Relaxed surfaces of Hf3N4Rb (P-6m2)

Miller indices refer to the conventional cell with roughly a = 3.2 Å, c = 12.0 Å. A slab's termination, or an adsorbate's site, needn't be the most stable one. Unless it was free, the lattice is the bulk crystal's, which may come from another functional.

A (0001) slab (6 Hf, 8 N and 2 Rb atoms, net moment 2 μB), relaxed in r2SCAN:
16
Lattice="3.2284 0 0 0 5.5917 0 0 0 28.0256" pbc="T T F"
Rb 1.614 4.588 8.095
N 0 5.575 10.235
N 1.614 2.832 10.286
Hf 1.614 0.954 11.148
Hf 0 3.728 11.236
N 0 1.86 12.643
N 1.614 4.683 12.667
Hf 0 0.011 14.002
Hf 1.614 2.806 14.024
N 0 1.887 15.359
N 1.614 4.656 15.382
Hf 1.614 0.932 16.79
Hf 0 3.75 16.877
N 0 0.036 17.74
N 1.614 2.779 17.79
Rb 0 1.792 19.931

A (10-10) slab (12 Hf, 16 N and 4 Rb atoms), relaxed in r2SCAN with the first 16 atoms held:
32
Lattice="3.2284 0 0 0 12.1256 0 0 0 28.0154" pbc="T T F"
N 0 1.371 11.678
Rb 0 6.063 11.678
N 0 10.754 11.678
Hf 1.614 2.788 12.61
Hf 1.614 9.337 12.61
Hf 0 0 13.542
N 0 3.771 13.542
N 0 8.354 13.542
N 1.614 1.371 14.474
Rb 1.614 6.063 14.474
N 1.614 10.754 14.474
Hf 0 2.788 15.406
Hf 0 9.337 15.406
Hf 1.614 0 16.338
N 1.614 3.771 16.338
N 1.614 8.354 16.338
Hf 0 0 8.254
N 1.614 1.377 8.828
N 1.614 10.749 8.828
Hf 0 2.599 9.947
Hf 0 9.526 9.947
N 1.614 3.687 10.671
N 1.614 8.438 10.671
Hf 1.614 0 10.813
N 0 1.36 17.051
N 0 10.766 17.051
Rb 0 6.063 17.362
Hf 1.614 2.882 18.194
Hf 1.614 9.243 18.194
N 0 3.761 19.053
N 0 8.364 19.053
Rb 1.614 6.063 20.415

A (10-11) slab (12 Hf, 16 N and 4 Rb atoms, net moment 0.5 μB), relaxed in r2SCAN with the first 13 atoms held:
32
Lattice="3.2284 0 0 1.6142 12.4437 0 0 0 27.6448" pbc="T T F"
N 3.228 0.499 11.891
Hf 3.228 8.68 11.864
N 1.614 7.512 12.551
Rb 3.228 5.07 12.945
Hf 1.614 1.67 13.117
Hf 1.614 11.187 13.399
N 3.228 9.642 13.999
N 3.228 2.419 14.246
Hf 1.614 8.052 14.589
N 3.228 12.314 14.615
N 3.228 6.884 15.276
Rb 1.614 4.442 15.669
Hf 3.228 1.042 15.841
Hf 1.614 12.377 8.212
N 3.228 10.9 8.489
N 1.614 1.125 9.115
Hf 1.614 9.496 9.302
N 3.228 8.21 9.726
Rb 1.614 5.906 9.768
Hf 3.228 2.052 10.465
Hf 3.228 11.792 10.723
N 1.614 10.226 11.271
N 1.614 3.031 11.378
Hf 3.228 10.528 16.285
N 1.614 9.038 16.571
N 1.614 1.817 16.911
N 1.614 11.705 17.156
Hf 3.228 7.311 17.296
N 1.614 6.28 17.943
Hf 1.614 0.569 18.563
Rb 3.228 4.038 19.178
N 3.228 1.137 19.547

A (20-21) slab (24 Hf, 32 N and 8 Rb atoms, net moment 0.5 μB), relaxed in r2SCAN with the first 28 atoms held:
64
Lattice="3.2284 0 0 1.6142 24.4118 0 0 0 28.8305" pbc="T T F"
Hf 1.614 11.726 12.116
Rb 3.228 5.596 12.348
Hf 3.228 21.108 12.26
N 1.614 15.472 12.548
Hf 1.614 2.236 12.898
N 3.228 10.256 12.885
N 1.614 20.025 13.073
N 3.228 12.981 13.199
Hf 1.614 23.771 13.505
Hf 1.614 8.742 13.648
Rb 3.228 17.642 13.736
N 3.228 3.106 13.937
Hf 1.614 14.282 14.287
N 3.228 22.302 14.274
N 3.228 7.659 14.462
N 1.614 0.615 14.588
Hf 3.228 11.405 14.894
Hf 1.614 20.788 15.037
Rb 1.614 5.276 15.125
N 3.228 15.152 15.326
Hf 3.228 1.916 15.676
N 1.614 9.936 15.662
N 3.228 19.705 15.85
N 1.614 12.661 15.977
Hf 3.228 23.451 16.282
Hf 3.228 8.422 16.426
Rb 1.614 17.322 16.514
N 1.614 2.786 16.714
Hf 0 -0.002 8.245
N 3.228 22.965 8.668
N 1.614 1.282 8.993
Hf 3.228 12.043 9.611
Hf 1.614 21.659 9.626
N 1.614 10.611 10.029
Hf 3.228 2.377 10.236
N 3.228 20.424 10.186
N 1.614 13.354 10.391
Rb 1.614 18.138 10.476
Hf 3.228 24.095 10.798
Hf 3.228 9.249 11.019
N 1.614 3.37 11.08
N 1.614 22.594 11.505
N 1.614 8.084 11.608
Hf 3.228 14.403 11.652
N 3.228 0.972 11.819
N 1.614 22.026 16.823
N 3.228 0.306 17.146
Hf 3.228 14.044 17.131
N 1.614 7.322 17.196
Hf 1.614 11.095 17.832
Hf 3.228 20.4 17.792
Rb 3.228 4.919 17.984
N 1.614 14.911 18.103
N 3.228 9.63 18.287
Hf 1.614 1.681 18.456
N 3.228 12.369 18.58
N 1.614 19.462 18.566
Hf 1.614 7.956 19.175
N 3.228 2.452 19.409
N 3.228 6.977 19.912
Hf 1.614 13.797 19.869
Rb 3.228 17.307 19.998
N 3.228 14.462 20.786
Rb 1.614 4.557 21.042

A (11-22) slab (21 Hf, 28 N and 7 Rb atoms, net moment 2.9 μB), relaxed in r2SCAN:
56
Lattice="5.5917 0 0 0 12.548 0 0 0 27.1997" pbc="T T F"
Rb 4.569 5.674 7.878
N 5.397 8.219 7.885
Hf 3.693 9.148 8.38
N 1.919 10.347 8.828
Hf 0.437 11.699 9.087
N 2.822 7.677 9.41
Hf 0.862 8.558 9.547
N 1.92 0.467 9.556
Hf 3.699 1.694 9.829
N 5.396 2.818 9.861
Rb 1.788 5.082 10.053
N 4.656 9.994 10.057
Hf 2.822 11.283 10.599
N 4.657 0.13 10.811
N 5.588 7.249 11.009
Hf 0.86 1.591 11.124
Hf 3.73 8.133 11.29
N 2.793 2.436 11.449
N 1.9 9.561 11.755
Rb 4.628 4.646 11.907
Hf 0.086 10.89 12.054
N 1.891 12.196 12.484
N 2.793 6.791 12.57
Hf 0.928 7.767 12.832
Hf 3.723 1.06 12.855
N 5.574 1.981 13.039
N 4.689 9.118 13.216
Rb 1.835 4.197 13.6
Hf 2.858 10.471 13.6
N 4.689 11.825 13.984
N 5.574 6.414 14.16
Hf 3.723 7.335 14.345
Hf 0.928 0.628 14.367
N 2.793 1.604 14.63
N 1.891 8.747 14.716
Hf 0.086 10.053 15.145
Rb 4.628 3.749 15.293
N 1.9 11.382 15.444
N 2.793 5.959 15.75
Hf 3.73 0.262 15.909
Hf 0.86 6.804 16.076
N 5.588 1.146 16.191
N 4.657 8.265 16.389
Hf 2.822 9.66 16.601
Rb 1.788 3.313 17.147
N 4.656 10.949 17.143
N 5.396 5.577 17.338
Hf 3.699 6.701 17.371
N 1.92 7.927 17.643
Hf 0.862 12.385 17.653
N 2.822 0.718 17.79
Hf 0.437 9.244 18.113
N 1.919 10.596 18.372
Hf 3.693 11.795 18.82
N 5.397 0.176 19.314
Rb 4.569 2.721 19.322
